Relaxed structures from a DFT study of Mg in place of Hf at the 180° domain wall on (010) in polar orthorhombic (Pca21) Hf0.5Zr0.5O2

They can include metastable forms and reference structures, such as a clean host or a free molecule. Learned potentials proposed many of the starting structures, and made any amorphous part.

The defect with the wall at one place (Hf27MgO112Zr28, charge -2), relaxed in r2SCAN+rVV10:
168
Lattice="5.0629 5.2509 0 -5.0629 5.2509 0 0.001 0.0001 35.2089" pbc="T T T"
O -1.295 1.377 0.233
O -3.843 6.496 0.236
O 1.22 6.498 0.236
O -1.295 6.628 0.232
Hf 0.005 2.8 1.139
Zr -2.529 5.075 1.143
Zr 2.535 5.075 1.143
Hf 0.004 8.051 1.14
O 1.881 3.272 2.12
O -0.64 4.552 2.148
O 1.881 8.524 2.12
O -0.64 9.803 2.148
O -0.619 1.932 2.886
O -3.163 5.896 2.911
O 1.9 5.896 2.911
O -0.619 7.183 2.886
Zr -2.498 7.704 3.844
Zr 2.564 7.704 3.844
Hf 0.033 0.171 3.851
Hf 0.033 5.422 3.851
O -1.228 3.856 4.822
O -3.774 4.014 4.819
O 1.289 4.014 4.819
O -1.227 9.107 4.822
O 1.293 1.39 5.237
O -1.223 6.48 5.234
O 3.84 6.48 5.234
O 1.293 6.641 5.236
Hf 0.031 2.796 6.19
Zr -2.5 5.08 6.197
Zr 2.563 5.08 6.197
Hf 0.031 8.047 6.19
O 1.896 3.275 7.145
O 1.896 8.526 7.145
O -0.622 4.556 7.169
O -0.622 9.807 7.169
O -0.639 1.932 7.908
O -3.18 5.898 7.936
O 1.883 5.898 7.936
O -0.639 7.183 7.908
Hf 0.004 0.179 8.901
Hf 0.004 5.429 8.901
Zr -2.529 7.703 8.897
Zr 2.534 7.703 8.897
O 1.221 3.878 9.82
O -1.295 4.005 9.822
O 3.768 4.005 9.822
O 1.221 9.129 9.82
O 1.253 1.372 10.263
O -1.262 6.51 10.266
O 3.801 6.51 10.266
O 1.253 6.623 10.263
Hf -0.039 2.805 11.222
Zr -2.568 5.077 11.23
Zr 2.495 5.077 11.23
Hf -0.038 8.056 11.222
O -1.916 3.272 12.152
O 3.147 3.272 12.152
O 0.607 4.562 12.18
O 0.606 9.814 12.18
O 0.606 1.926 12.915
O -1.91 5.911 12.939
O 3.152 5.91 12.94
O 0.608 7.176 12.914
Hf -0.051 0.17 13.935
Hf -0.05 5.423 13.932
Zr -2.583 7.715 13.93
Zr 2.481 7.713 13.93
O 1.191 3.852 14.863
O -1.325 4.03 14.857
O 3.736 4.029 14.859
O 1.191 9.1 14.858
O -1.296 1.401 15.266
O -3.841 6.48 15.259
O 1.221 6.479 15.26
O -1.295 6.652 15.262
Hf -0.048 2.801 16.28
Zr -2.578 5.089 16.288
Zr 2.48 5.087 16.294
Hf -0.046 8.045 16.281
O -1.889 3.29 17.204
O 0.632 4.55 17.238
O -1.884 8.542 17.205
O 0.632 9.801 17.222
O 0.667 1.904 17.917
O -1.851 5.933 17.945
O 0.667 7.153 17.925
O 3.21 5.933 17.953
Hf -0.018 0.169 18.977
Hf -0.031 5.422 19.007
Zr -2.547 7.717 18.988
Zr 2.514 7.72 18.989
O 1.215 3.85 19.895
O -1.313 4.033 19.899
O 3.769 4.032 19.887
O 1.214 9.104 19.87
O -1.259 1.396 20.306
O -3.809 6.482 20.279
O 1.251 6.497 20.31
O -1.267 6.656 20.298
Hf -0.004 2.781 21.341
Zr 2.515 5.09 21.334
Hf -0.022 8.085 21.341
Zr -2.601 5.074 21.365
O -1.843 3.282 22.25
O 0.642 4.567 22.245
O -1.881 8.53 22.223
O 0.678 9.789 22.247
O 0.722 1.93 22.966
O -1.807 5.912 23.013
O 3.106 5.923 23.008
O 0.648 7.188 23.013
Mg -0.091 0.192 23.919
Hf 0.032 5.426 23.986
Zr -2.536 7.677 23.993
Zr 2.558 7.691 24.002
O 1.282 3.887 24.927
O -1.217 4.005 24.937
O -1.23 9.222 24.939
O 1.334 9.05 25.021
O -1.263 1.397 25.385
O 1.268 6.464 25.366
O -3.758 6.556 25.43
O -1.229 6.604 25.361
Zr 2.6 5.071 26.244
Hf 0.026 2.776 26.267
Zr -2.557 5.082 26.252
Hf 0.013 8.059 26.253
O -1.811 3.308 27.318
O 0.717 4.521 27.322
O -1.821 8.547 27.307
O 0.679 9.785 27.342
O 0.658 7.17 28.027
O 0.641 1.929 28.06
O -1.873 5.907 28.053
O 3.202 5.904 28.058
Hf -0.026 5.412 28.947
Hf -0.028 0.169 28.985
Zr -2.558 7.703 28.96
Zr 2.508 7.703 28.951
O 1.246 3.849 30.001
O -1.268 4.02 29.998
O 3.79 4.017 29.998
O 1.247 9.099 30
O -1.31 1.396 30.408
O -3.853 6.471 30.413
O 1.203 6.465 30.397
O -1.31 6.649 30.401
Hf -0.031 2.792 31.315
Zr -2.559 5.08 31.317
Zr 2.494 5.083 31.317
Hf -0.031 8.037 31.312
O -1.893 3.28 32.324
O 0.624 4.542 32.35
O -1.893 8.531 32.323
O 0.624 9.792 32.347
O 0.611 1.934 33.086
O -1.908 5.891 33.111
O 3.153 5.89 33.112
O 0.615 7.182 33.081
Hf -0.033 0.174 34.024
Hf -0.033 5.426 34.028
Zr -2.564 7.699 34.017
Zr 2.5 7.698 34.018
O -1.261 3.883 34.998
O -3.808 3.991 35
O 1.255 3.992 35.001
O -1.261 9.134 34.997

The defect with the wall at one place (Hf27MgO112Zr28, charge -2), relaxed in r2SCAN+rVV10:
168
Lattice="5.0629 5.2509 0 -5.0629 5.2509 0 0.001 0.0001 35.2089" pbc="T T T"
O -1.191 1.371 0.213
O -3.739 6.509 0.216
O 1.324 6.509 0.216
O -1.191 6.622 0.213
Hf 0.101 2.804 1.171
Zr -2.433 5.076 1.179
Zr 2.63 5.076 1.179
Hf 0.1 8.055 1.171
O -3.085 3.271 2.101
O 1.978 3.271 2.102
O -0.545 4.561 2.129
O -0.544 9.813 2.129
O -0.544 1.925 2.865
O -3.09 5.909 2.889
O 1.972 5.91 2.888
O -0.546 7.175 2.863
Hf 0.113 0.169 3.884
Hf 0.112 5.422 3.881
Zr -2.419 7.712 3.88
Zr 2.645 7.714 3.879
O -1.129 3.851 4.812
O -3.674 4.028 4.808
O 1.387 4.029 4.806
O -1.129 9.099 4.808
O -1.16 1.228 5.208
O -1.159 6.478 5.21
O -3.705 6.651 5.215
O 1.357 6.651 5.212
Hf 0.11 2.8 6.23
Zr -2.418 5.086 6.244
Zr 2.64 5.088 6.237
Hf 0.108 8.044 6.231
O -3.117 3.29 7.154
O 1.95 3.289 7.153
O -0.57 4.549 7.187
O -0.57 9.8 7.171
O -0.605 1.903 7.867
O -3.148 5.932 7.903
O 1.913 5.932 7.895
O -0.606 7.152 7.874
Hf 0.08 0.168 8.927
Zr -2.452 7.72 8.938
Zr 2.609 7.716 8.938
Hf 0.093 5.422 8.956
O -1.153 3.849 9.844
O -3.708 4.031 9.836
O 1.375 4.032 9.849
O -1.152 9.103 9.819
O 3.871 6.482 10.228
O 1.329 6.655 10.247
O 1.321 1.395 10.255
O -1.19 6.496 10.259
Hf 0.066 2.781 11.29
Zr -2.453 5.089 11.283
Zr 2.663 5.073 11.315
Hf 0.084 8.085 11.29
O -3.119 3.278 12.172
O 1.906 3.281 12.198
O -0.579 4.566 12.194
O -0.615 9.789 12.195
O -0.659 1.93 12.916
O -3.044 5.923 12.957
O 1.87 5.911 12.963
O -0.585 7.188 12.963
Mg 0.153 0.192 13.866
Hf 0.03 5.426 13.936
Zr 2.598 7.676 13.942
Zr -2.496 7.69 13.952
O -1.22 3.887 14.876
O -3.771 3.97 14.888
O 1.279 4.004 14.887
O -1.273 9.05 14.97
O 1.324 1.396 15.335
O -1.208 6.464 15.316
O 1.29 6.603 15.311
O -1.244 1.306 15.38
Hf 0.035 2.776 16.217
Zr -2.538 5.071 16.194
Zr 2.619 5.082 16.202
Hf 0.049 8.058 16.203
O 1.873 3.307 17.268
O -0.655 4.521 17.271
O 1.883 8.546 17.257
O -0.617 9.785 17.291
O -0.579 1.928 18.01
O -3.14 5.903 18.007
O 1.935 5.906 18.003
O -0.595 7.17 17.977
Hf 0.09 0.169 18.935
Hf 0.088 5.411 18.896
Zr -2.445 7.702 18.9
Zr 2.621 7.702 18.91
O -3.728 4.016 19.947
O 1.33 4.019 19.948
O -1.185 9.098 19.949
O -1.184 3.848 19.95
O -1.141 6.465 20.346
O -1.147 1.219 20.363
O -3.69 6.646 20.358
O 1.372 6.648 20.351
Hf 0.094 2.791 21.264
Zr -2.432 5.082 21.267
Zr 2.622 5.08 21.267
Hf 0.093 8.037 21.262
O -3.107 3.279 22.272
O 1.955 3.279 22.273
O -0.561 4.542 22.299
O -0.562 9.792 22.297
O -0.549 1.933 23.035
O -0.552 7.181 23.031
O -3.09 5.889 23.061
O 1.971 5.89 23.06
Hf 0.096 0.173 23.974
Hf 0.096 5.425 23.978
Zr -2.437 7.697 23.968
Zr 2.627 7.698 23.966
O -3.739 3.882 24.947
O 1.324 3.882 24.947
O -1.192 9.241 24.949
O -1.192 3.991 24.95
O -1.158 1.245 25.394
O -1.158 6.497 25.394
O -3.706 6.627 25.391
O 1.357 6.628 25.391
Hf 0.057 2.799 26.298
Zr -2.473 5.075 26.302
Zr 2.591 5.074 26.302
Hf 0.058 8.05 26.298
O -1.819 3.271 27.278
O -4.36 4.551 27.306
O 0.703 4.551 27.306
O -1.818 8.523 27.278
O 0.681 1.931 28.045
O 0.681 7.182 28.045
O -1.838 5.895 28.069
O 3.225 5.895 28.07
Hf 0.029 0.17 29.01
Hf 0.029 5.421 29.009
Zr -2.502 7.703 29.002
Zr 2.561 7.703 29.002
O 1.29 3.855 29.98
O -1.226 4.013 29.978
O 3.837 4.013 29.978
O 1.29 9.106 29.98
O -1.23 1.389 30.395
O -3.777 6.479 30.392
O 1.286 6.479 30.392
O -1.231 6.64 30.395
Hf 0.031 2.795 31.348
Hf 0.031 8.046 31.348
Zr -2.5 5.079 31.355
Zr 2.563 5.079 31.355
O -1.833 3.274 32.303
O -4.378 4.555 32.327
O 0.685 4.555 32.328
O -1.833 8.525 32.303
O 0.702 1.931 33.066
O -1.82 5.897 33.094
O 3.243 5.897 33.094
O 0.702 7.182 33.066
Hf 0.059 0.178 34.059
Hf 0.059 5.428 34.059
Zr -2.471 7.702 34.055
Zr 2.592 7.702 34.055
O -1.158 3.877 34.978
O -3.706 4.004 34.98
O 1.357 4.004 34.981
O -1.158 9.128 34.978

The defect with the wall at one place (Hf27MgO112Zr28, charge -2), relaxed in r2SCAN+rVV10:
168
Lattice="5.0629 5.2509 0 -5.0629 5.2509 0 0.001 0.0001 35.2089" pbc="T T T"
O -1.286 1.374 0.225
O -3.834 6.501 0.228
O 1.229 6.502 0.228
O -1.286 6.625 0.225
Hf 0.01 2.801 1.157
Zr -2.523 5.074 1.163
Zr 2.54 5.074 1.163
Hf 0.01 8.052 1.157
O 1.889 3.269 2.111
O -0.632 4.557 2.139
O 1.889 8.52 2.111
O -0.632 9.808 2.139
O -0.622 1.928 2.878
O -3.166 5.9 2.903
O 1.897 5.9 2.903
O -0.622 7.179 2.878
Hf 0.031 0.17 3.869
Hf 0.031 5.42 3.869
Zr -2.501 7.705 3.863
Zr 2.562 7.706 3.863
O -1.22 3.854 4.813
O -3.767 4.016 4.811
O 1.296 4.016 4.811
O -1.22 9.106 4.813
O 1.284 1.389 5.229
O -1.232 6.482 5.226
O 3.831 6.482 5.226
O 1.284 6.639 5.228
Hf 0.032 2.797 6.207
Zr -2.5 5.079 6.217
Zr 2.563 5.079 6.216
Hf 0.032 8.049 6.207
O 1.897 3.272 7.137
O 1.899 8.522 7.136
O -0.62 4.561 7.161
O -0.62 9.812 7.162
O -0.648 1.927 7.901
O -3.189 5.902 7.928
O 1.873 5.902 7.927
O -0.648 7.178 7.899
Hf -0.003 0.177 8.921
Hf -0.003 5.429 8.917
Zr -2.535 7.706 8.917
Zr 2.528 7.704 8.917
O 1.211 3.876 9.814
O -1.305 4.01 9.813
O 3.757 4.008 9.815
O 1.211 9.123 9.81
O 1.245 1.37 10.256
O -1.27 6.515 10.259
O 3.791 6.514 10.263
O 1.244 6.618 10.257
Hf -0.043 2.809 11.242
Zr -2.571 5.078 11.249
Hf -0.042 8.053 11.243
Zr 2.487 5.077 11.255
O -1.921 3.269 12.144
O 3.146 3.269 12.145
O 0.601 4.567 12.179
O 0.601 9.819 12.163
O 0.62 1.923 12.907
O -1.897 5.912 12.933
O 3.165 5.912 12.941
O 0.62 7.171 12.914
Hf -0.03 0.172 13.942
Hf -0.043 5.425 13.971
Zr -2.558 7.711 13.953
Zr 2.502 7.715 13.954
O 3.764 4.022 14.845
O 1.208 9.11 14.827
O 1.21 3.855 14.852
O -1.319 4.023 14.857
O -3.817 6.485 15.246
O -1.267 1.389 15.274
O 1.244 6.5 15.278
O -1.276 6.649 15.267
Hf -0.01 2.78 16.301
Zr -2.606 5.071 16.326
Zr 2.509 5.087 16.295
Hf -0.028 8.084 16.301
O -1.851 3.28 17.209
O 0.635 4.567 17.203
O -1.889 8.527 17.182
O 0.671 9.79 17.206
O 0.714 1.932 17.93
O -1.814 5.909 17.976
O 3.097 5.919 17.971
O 0.641 7.19 17.976
Mg -0.093 0.193 18.88
Hf 0.029 5.426 18.947
Zr -2.54 7.675 18.953
Zr 2.555 7.689 18.964
O 1.281 3.888 19.888
O -1.217 4.003 19.899
O -1.232 9.219 19.9
O 1.334 9.05 19.982
O -1.262 1.396 20.345
O 1.268 6.463 20.327
O -1.229 6.604 20.322
O -3.758 6.555 20.391
Hf 0.028 2.776 21.228
Zr -2.556 5.082 21.213
Zr 2.601 5.071 21.205
Hf 0.014 8.058 21.214
O -1.806 3.308 22.281
O 0.723 4.518 22.285
O -1.816 8.548 22.27
O 0.685 9.782 22.305
O 0.646 1.927 23.018
O -1.867 5.906 23.012
O 3.207 5.904 23.016
O 0.663 7.168 22.985
Hf -0.028 0.167 23.945
Hf -0.024 5.41 23.907
Zr -2.558 7.703 23.92
Zr 2.509 7.703 23.91
O 1.251 3.842 24.969
O -1.263 4.024 24.966
O 3.795 4.021 24.967
O 1.251 9.092 24.967
O -1.308 1.403 25.365
O -3.852 6.461 25.37
O 1.206 6.455 25.354
O -1.307 6.656 25.358
Hf -0.023 2.786 26.279
Zr -2.551 5.083 26.282
Zr 2.502 5.085 26.282
Hf -0.023 8.032 26.277
O -1.853 3.297 27.311
O 0.665 4.52 27.339
O -1.853 8.547 27.31
O 0.666 9.77 27.337
O 0.639 1.912 28.027
O 0.643 7.16 28.023
O -1.879 5.91 28.05
O 3.182 5.908 28.052
Hf -0.043 0.162 28.987
Hf -0.044 5.414 28.99
Zr -2.576 7.706 28.978
Zr 2.488 7.705 28.979
O 1.221 3.846 29.997
O -1.296 4.019 29.994
O 3.767 4.019 29.994
O 1.221 9.096 29.997
O -1.318 1.395 30.399
O -3.865 6.469 30.396
O 1.198 6.47 30.396
O -1.318 6.647 30.398
Hf -0.047 2.79 31.335
Zr -2.579 5.081 31.339
Zr 2.484 5.081 31.339
Hf -0.048 8.042 31.335
O -1.909 3.276 32.317
O 3.154 3.277 32.317
O 0.609 4.548 32.342
O 0.609 9.798 32.342
O 0.614 1.93 33.077
O -1.908 5.893 33.105
O 3.155 5.893 33.105
O 0.615 7.181 33.077
Hf -0.031 0.175 34.046
Hf -0.031 5.426 34.046
Zr -2.56 7.699 34.039
Zr 2.502 7.699 34.039
O -1.253 3.879 34.99
O -3.8 3.996 34.993
O 1.263 3.996 34.993
O -1.253 9.13 34.99

The defect with the wall at one place (Hf27MgO112Zr28, charge -2), relaxed in r2SCAN+rVV10:
168
Lattice="5.0629 5.2509 0 -5.0629 5.2509 0 0.001 0.0001 35.2089" pbc="T T T"
O -1.276 1.373 0.225
O -3.824 6.501 0.228
O 1.239 6.501 0.228
O -1.277 6.624 0.224
Hf 0.021 2.801 1.157
Zr -2.513 5.074 1.163
Zr 2.55 5.074 1.163
Hf 0.021 8.052 1.157
O 1.898 3.27 2.114
O -0.623 4.554 2.142
O 1.898 8.521 2.114
O -0.623 9.805 2.142
O -0.609 1.925 2.876
O -3.154 5.901 2.901
O 1.909 5.902 2.901
O -0.609 7.176 2.876
Hf 0.05 0.167 3.868
Hf 0.049 5.418 3.868
Zr -2.481 7.707 3.863
Zr 2.581 7.707 3.863
O -1.199 3.847 4.821
O -3.746 4.022 4.819
O 1.317 4.022 4.819
O -1.199 9.099 4.821
O 1.304 1.396 5.224
O -1.212 6.473 5.222
O 3.851 6.474 5.221
O 1.304 6.647 5.224
Hf 0.049 2.792 6.213
Zr -2.482 5.082 6.222
Zr 2.581 5.082 6.222
Hf 0.05 8.043 6.213
O 1.89 3.288 7.164
O -0.63 4.54 7.189
O 1.891 8.537 7.163
O -0.63 9.792 7.189
O -0.646 1.904 7.882
O -3.189 5.923 7.907
O 1.874 5.924 7.908
O -0.645 7.155 7.882
Hf 0.039 0.165 8.924
Hf 0.041 5.415 8.922
Zr -2.49 7.713 8.919
Zr 2.573 7.712 8.92
O -3.744 4.027 9.845
O 1.319 4.03 9.849
O -1.198 9.096 9.849
O -1.195 3.845 9.85
O 1.29 1.395 10.252
O -1.225 6.478 10.25
O 3.837 6.479 10.252
O 1.291 6.644 10.255
Hf 0.05 2.801 11.269
Zr -2.482 5.078 11.277
Zr 2.577 5.081 11.283
Hf 0.048 8.048 11.267
O -3.15 3.266 12.168
O 1.913 3.27 12.172
O -0.609 4.563 12.205
O -0.607 9.814 12.194
O -0.652 1.92 12.931
O -0.647 7.168 12.931
O -3.194 5.913 12.951
O 1.873 5.905 12.972
Hf 0.004 0.179 13.97
Hf -0.006 5.428 13.995
Zr -2.522 7.704 13.978
Zr 2.535 7.709 13.976
O 1.216 3.872 14.847
O 3.771 4.008 14.841
O 1.218 9.128 14.818
O -1.308 4.006 14.856
O 1.247 1.365 15.283
O -1.277 6.515 15.301
O 3.798 6.516 15.308
O 1.245 6.632 15.313
Hf -0.02 2.785 16.309
Zr -2.599 5.065 16.32
Zr 2.495 5.079 16.296
Hf -0.034 8.099 16.306
O -1.9 3.26 17.188
O 3.132 3.258 17.162
O 0.587 4.586 17.183
O 0.63 9.814 17.182
O 0.656 1.956 17.967
O -1.864 5.891 18.001
O 3.029 5.899 17.998
O 0.587 7.212 18.003
Mg -0.121 0.195 18.877
Hf 0.012 5.433 18.95
Zr -2.56 7.672 18.959
Zr 2.535 7.689 18.97
O 1.266 3.898 19.885
O -1.232 3.999 19.894
O 3.814 3.963 19.895
O 1.318 9.058 19.978
O -1.274 1.393 20.348
O 1.254 6.472 20.335
O -1.242 6.6 20.329
O -3.767 6.565 20.404
Hf 0.014 2.779 21.227
Zr -2.568 5.082 21.213
Zr 2.587 5.072 21.203
Hf 0 8.06 21.213
O -1.821 3.309 22.278
O 0.708 4.521 22.283
O -1.829 8.551 22.269
O 0.671 9.785 22.303
O 0.63 1.933 23.023
O -1.882 5.906 23.015
O 3.193 5.904 23.018
O 0.648 7.173 22.988
Hf -0.037 0.171 23.944
Hf -0.033 5.413 23.907
Zr -2.567 7.704 23.921
Zr 2.499 7.704 23.911
O 1.244 3.845 24.968
O -1.27 4.025 24.965
O 3.787 4.023 24.966
O 1.244 9.095 24.967
O -1.316 1.405 25.366
O -3.858 6.463 25.371
O 1.199 6.457 25.354
O -1.315 6.658 25.358
Hf -0.029 2.788 26.279
Zr -2.557 5.084 26.281
Zr 2.496 5.087 26.282
Hf -0.029 8.034 26.276
O -1.856 3.299 27.311
O 0.662 4.521 27.338
O -1.857 8.549 27.31
O 0.663 9.771 27.336
O 0.637 1.914 28.027
O -1.881 5.911 28.05
O 0.641 7.162 28.022
O 3.18 5.909 28.051
Hf -0.044 0.163 28.986
Hf -0.044 5.416 28.99
Zr -2.576 7.706 28.978
Zr 2.488 7.706 28.979
O 1.222 3.846 29.997
O -1.294 4.02 29.994
O 3.769 4.02 29.994
O 1.222 9.096 29.996
O -1.317 1.397 30.398
O -3.864 6.469 30.396
O 1.199 6.47 30.396
O -1.317 6.648 30.397
Hf -0.045 2.79 31.334
Zr -2.577 5.081 31.339
Zr 2.487 5.081 31.339
Hf -0.045 8.042 31.335
O -1.903 3.277 32.317
O 3.159 3.278 32.318
O 0.615 4.547 32.342
O 0.615 9.798 32.342
O 0.622 1.93 33.076
O -1.901 5.893 33.104
O 3.162 5.893 33.104
O 0.621 7.181 33.076
Hf -0.023 0.175 34.046
Hf -0.023 5.426 34.046
Zr -2.552 7.698 34.039
Zr 2.511 7.698 34.039
O -1.243 3.878 34.991
O -3.791 3.996 34.993
O 1.272 3.996 34.993
O -1.244 9.129 34.991

The defect with the wall at one place (Hf27MgO112Zr28, charge -2), relaxed in r2SCAN+rVV10:
168
Lattice="5.0629 5.2509 0 -5.0629 5.2509 0 0.001 0.0001 35.2089" pbc="T T T"
O -1.225 1.374 0.221
O -3.773 6.502 0.224
O 1.29 6.502 0.224
O -1.225 6.625 0.221
Hf 0.074 2.802 1.152
Zr -2.46 5.074 1.158
Zr 2.603 5.074 1.158
Hf 0.074 8.053 1.152
O -3.109 3.27 2.109
O 1.954 3.27 2.109
O -0.568 4.556 2.137
O -0.568 9.807 2.137
O -0.551 1.926 2.872
O -3.095 5.903 2.896
O 1.968 5.903 2.896
O -0.551 7.176 2.871
Hf 0.11 0.168 3.863
Hf 0.11 5.419 3.863
Zr -2.421 7.708 3.857
Zr 2.642 7.708 3.857
O -1.137 3.848 4.816
O -3.684 4.024 4.814
O 1.379 4.024 4.814
O -1.137 9.099 4.816
O -1.15 1.224 5.216
O -1.15 6.474 5.216
O -3.697 6.648 5.218
O 1.366 6.649 5.218
Hf 0.114 2.793 6.207
Zr -2.418 5.084 6.216
Zr 2.645 5.083 6.216
Hf 0.114 8.044 6.207
O -3.109 3.289 7.159
O 1.954 3.289 7.16
O -0.567 4.54 7.186
O -0.566 9.792 7.186
O -0.577 1.903 7.875
O -3.122 5.926 7.901
O 1.941 5.927 7.899
O -0.579 7.153 7.873
Hf 0.114 0.163 8.918
Hf 0.113 5.416 8.915
Zr -2.417 7.715 8.913
Zr 2.647 7.716 8.912
O -3.666 4.035 9.848
O 1.395 4.036 9.847
O -1.12 9.089 9.848
O -1.12 3.842 9.852
O -1.153 1.222 10.239
O -1.152 6.471 10.24
O -3.698 6.653 10.245
O 1.364 6.654 10.242
Hf 0.122 2.798 11.267
Zr -2.407 5.084 11.279
Zr 2.652 5.087 11.275
Hf 0.12 8.042 11.268
O -3.103 3.287 12.191
O 1.965 3.286 12.189
O -0.558 4.546 12.225
O -0.555 9.8 12.206
O -0.589 1.9 12.903
O -3.135 5.93 12.938
O 1.927 5.932 12.93
O -0.593 7.147 12.909
Hf 0.099 0.166 13.963
Hf 0.108 5.419 13.993
Zr -2.435 7.714 13.973
Zr 2.629 7.717 13.974
O -1.133 9.102 14.841
O -1.134 3.851 14.881
O -3.685 4.026 14.87
O 1.393 4.026 14.877
O -1.168 1.236 15.267
O -1.169 6.498 15.299
O -3.719 6.637 15.296
O 1.353 6.646 15.284
Hf 0.096 2.782 16.325
Zr -2.43 5.087 16.33
Zr 2.689 5.065 16.335
Hf 0.113 8.086 16.316
O -3.076 3.267 17.198
O 1.964 3.264 17.209
O -0.53 4.58 17.215
O -0.563 9.804 17.192
O -0.601 1.948 17.97
O -3.009 5.909 18.022
O 1.923 5.895 18.006
O -0.542 7.196 18.004
Mg 0.135 0.158 18.917
Hf 0.064 5.437 18.969
Zr -2.464 7.693 18.983
Zr 2.64 7.655 18.974
O 1.297 3.891 19.884
O -1.2 4.001 19.899
O 1.345 9.084 19.926
O -1.218 9.216 19.921
O 1.311 6.583 20.345
O -1.224 1.307 20.416
O -1.183 6.5 20.36
O -3.714 6.642 20.385
Hf 0.034 2.78 21.231
Zr -2.537 5.075 21.21
Zr 2.61 5.073 21.221
Hf 0.042 8.075 21.21
O -1.826 3.301 22.264
O -4.378 4.547 22.282
O 0.709 4.534 22.272
O -1.811 8.54 22.268
O 0.644 1.938 23.027
O -1.874 5.895 23.029
O 0.659 7.186 23.002
O 3.197 5.889 23.05
Hf -0.009 0.171 23.946
Hf -0.009 5.42 23.911
Zr -2.537 7.7 23.923
Zr 2.526 7.7 23.918
O 1.274 3.85 24.962
O -1.241 4.019 24.961
O 3.82 4.017 24.966
O 1.273 9.102 24.961
O -1.28 1.401 25.372
O -3.827 6.465 25.371
O 1.232 6.464 25.359
O -1.282 6.654 25.363
Hf 0.005 2.789 26.277
Zr -2.524 5.084 26.28
Zr 2.53 5.087 26.28
Hf 0.004 8.035 26.277
O -1.824 3.299 27.307
O 0.694 4.523 27.335
O -1.825 8.549 27.308
O 0.696 9.773 27.333
O 0.671 1.916 28.026
O -1.846 5.909 28.05
O 0.674 7.165 28.024
O 3.214 5.908 28.052
Hf -0.006 0.165 28.985
Hf -0.005 5.417 28.989
Zr -2.537 7.705 28.977
Zr 2.527 7.705 28.978
O 1.263 3.848 29.994
O -1.253 4.019 29.991
O 3.81 4.019 29.991
O 1.263 9.098 29.994
O -1.275 1.396 30.397
O -3.822 6.47 30.394
O 1.241 6.471 30.394
O -1.275 6.647 30.396
Hf -0.001 2.79 31.332
Zr -2.534 5.082 31.337
Zr 2.53 5.082 31.337
Hf -0.002 8.042 31.332
O -1.859 3.278 32.314
O 0.659 4.547 32.338
O -1.859 8.529 32.315
O 0.659 9.798 32.339
O 0.669 1.931 33.073
O -1.854 5.893 33.101
O 3.21 5.893 33.101
O 0.669 7.182 33.073
Hf 0.026 0.176 34.043
Hf 0.027 5.427 34.043
Zr -2.503 7.698 34.037
Zr 2.56 7.698 34.036
O -1.192 3.878 34.987
O -3.74 3.997 34.989
O 1.323 3.997 34.989
O -1.192 9.129 34.987
